Relaxed surfaces of Ta2Ba4Cs3K3O12 (F222)

Miller indices refer to the conventional cell with roughly a = 7.5 Å, b = 10.7 Å, c = 22.6 Å. A slab's termination, or an adsorbate's site, needn't be the most stable one. Unless it was free, the lattice is the bulk crystal's, which may come from another functional.

A (103) slab (16 Ba, 12 Cs, 12 K, 48 O and 8 Ta atoms), relaxed in r2SCAN+rVV10 with the first 48 atoms held:
96
Lattice="10.5759 0 0 0 15.9411 0 0 0 25.5961" pbc="T T F"
O 5.377 2.789 10.843
O 7.925 10.711 10.843
Cs 2.644 13.127 11.305
Ba 7.932 2.612 11.425
O 2.651 5.945 11.423
K 0 10.571 11.412
Ba 5.288 10.577 11.418
O 10.487 13.919 11.374
Ta 0 0 11.472
O 2.027 0 11.472
Cs 5.288 0 11.472
O 8.549 0 11.472
K 0 5.37 11.531
Ba 5.288 5.364 11.525
O 0.586 7.971 11.472
Ta 2.644 7.971 11.472
O 4.702 7.971 11.472
K 7.932 7.971 11.472
O 2.651 9.996 11.521
Ba 7.932 13.329 11.519
O 10.487 2.022 11.569
Cs 2.644 2.814 11.638
O 7.925 5.23 12.1
O 5.377 13.152 12.1
O 2.637 7.909 13.496
O 0.089 15.928 13.496
Cs 7.932 10.325 13.958
O 5.199 11.118 14.027
O 7.939 3.144 14.076
K 2.644 5.169 14.124
O 5.874 5.169 14.124
Ta 7.932 5.169 14.124
O 9.99 5.169 14.124
Ba 0 7.776 14.071
K 5.288 7.77 14.065
Cs 0 13.14 14.124
O 3.261 13.14 14.124
Ta 5.288 13.14 14.124
O 7.315 13.14 14.124
Ba 2.644 15.752 14.077
Ba 0 2.563 14.178
K 5.288 2.568 14.184
O 7.939 7.194 14.173
Ba 2.644 10.527 14.172
O 5.199 15.162 14.222
Cs 7.932 0.013 14.291
O 2.637 2.429 14.753
O 0.089 10.351 14.753
Cs 7.835 5.48 7.828
K 5.283 13.018 8.103
Cs 7.798 0.028 8.311
Cs 10.434 2.752 8.509
O 2.549 13.51 8.468
O 7.171 2.816 8.638
O 5.149 0.901 8.665
O 8.01 8.746 8.712
O 7.92 12.643 8.695
Ba 0.004 13.377 8.74
Ba 2.647 0.107 8.827
O 3.268 2.876 8.76
Ba 2.621 5.45 8.781
O 0.099 5.578 8.784
K 5.346 8.119 8.779
K 2.638 10.63 8.824
O 5.971 10.655 8.832
O 5.221 4.828 8.866
Ba 10.573 8.054 8.903
O 9.958 10.758 8.852
Ta 5.253 2.825 8.992
Ta 7.952 10.687 9.003
O 0.091 0 9.453
O 2.627 8.025 9.45
O 7.915 5.114 16.146
O 5.379 13.14 16.143
Ta 2.664 2.453 16.593
Ta 10.541 10.315 16.604
O 4.67 2.382 16.744
Ba 5.285 5.086 16.693
O 10.509 8.312 16.73
O 0.684 2.485 16.764
K 7.926 2.51 16.772
K 0.058 5.021 16.817
O 5.387 7.562 16.812
Ba 7.909 7.689 16.815
O 8.556 10.264 16.837
Ba 7.935 13.032 16.769
O 2.632 0.497 16.901
O 2.722 4.393 16.884
O 10.437 12.239 16.931
Ba 5.292 15.703 16.856
O 1.883 10.323 16.958
Cs 5.146 10.387 17.087
O 7.837 15.571 17.128
Cs 2.51 13.112 17.285
K 10.571 0.122 17.493
Cs 2.547 7.66 17.768

A (101) slab (12 Ba, 9 Cs, 9 K, 36 O and 6 Ta atoms), relaxed in r2SCAN+rVV10:
72
Lattice="10.5759 0 0 0 11.6203 0 0 0 27.3238" pbc="T T F"
Cs 7.988 3.414 8.139
K 10.501 8.621 8.404
Ba 2.541 3.534 8.69
O 7.77 8.733 8.7
Ba 5.426 9.16 8.729
O 0.189 3.281 8.991
O 5.215 3.111 9.133
O 2.612 8.727 9.183
Cs 10.301 0.749 9.458
O 3.264 1.39 9.908
O 7.176 1.356 9.963
Ta 5.258 1.505 10.219
K 8.358 6.846 10.19
O 0.695 7.132 10.324
O 4.672 7.283 10.263
Ta 2.652 7.283 10.438
O 2.783 5.326 10.645
O 5.135 11.166 10.556
Ba 5.438 4.974 11.041
K 0.009 4.739 11.098
Cs 7.87 10.317 11.091
Ba 2.551 10.766 11.106
O 7.893 4.915 11.849
O 5.312 2.282 11.924
O 0.108 10.661 11.899
O 2.668 8.057 12.148
Ba 8.082 2.322 12.283
Cs 2.44 2.671 12.349
Ba 10.479 8.146 12.561
K 5.392 8.188 12.644
O 10.486 1.781 12.715
O 7.924 7.64 12.812
O 2.086 0 13.662
Cs 5.228 0 13.662
O 8.56 0 13.662
Ta 10.571 0 13.662
K 2.936 5.81 13.662
O 5.812 5.81 13.662
Ta 7.913 5.81 13.662
O 9.929 5.81 13.662
O 7.924 3.981 14.512
O 10.486 9.839 14.609
K 5.392 3.432 14.679
Ba 10.479 3.474 14.763
Cs 2.44 8.949 14.975
Ba 8.082 9.298 15.04
O 2.668 3.564 15.176
O 0.108 0.959 15.424
O 5.312 9.338 15.4
O 7.893 6.705 15.475
Ba 2.551 0.855 16.217
Cs 7.87 1.303 16.233
K 0.009 6.881 16.226
Ba 5.438 6.646 16.283
O 2.783 6.295 16.679
O 5.135 0.454 16.768
Ta 2.652 4.337 16.886
O 0.695 4.489 17
O 4.672 4.337 17.061
K 8.358 4.774 17.134
Ta 5.258 10.115 17.104
O 3.264 10.23 17.416
O 7.176 10.264 17.361
Cs 10.301 10.871 17.866
O 2.612 2.893 18.141
O 5.215 8.509 18.191
O 0.189 8.34 18.333
Ba 5.426 2.46 18.595
O 7.77 2.888 18.624
Ba 2.541 8.086 18.634
K 10.501 2.999 18.919
Cs 7.988 8.206 19.185

A (001) slab (4 Ba, 3 Cs, 3 K, 12 O and 2 Ta atoms), relaxed in r2SCAN+rVV10 with the first 8 atoms held:
24
Lattice="6.5459 0 0 -1.9977 6.2336 0 0 0 25.67" pbc="T T F"
O 1.52 1.933 11.707
O 3.028 4.301 11.707
Ba 3.273 0 12.008
Cs -0.999 3.117 12.302
K 0 0 13.981
Ba 2.274 3.117 13.973
O 4.114 1.165 14.298
O 0.434 5.069 14.298
Cs 3.273 0 8.04
Ba -0.999 3.117 8.659
O 1.325 2.035 8.851
O 3.223 4.199 8.851
O 3.949 1.896 10.164
Ta 2.274 3.117 10.179
O 0.599 4.337 10.164
Cs 0 0 10.265
Ta 3.273 0 15.79
O 1.558 1.217 15.8
K -0.999 3.117 15.8
O 2.99 5.016 15.8
O 4.204 1.158 17.085
O 0.344 5.076 17.085
Ba 0 0 17.342
K 2.274 3.117 17.492
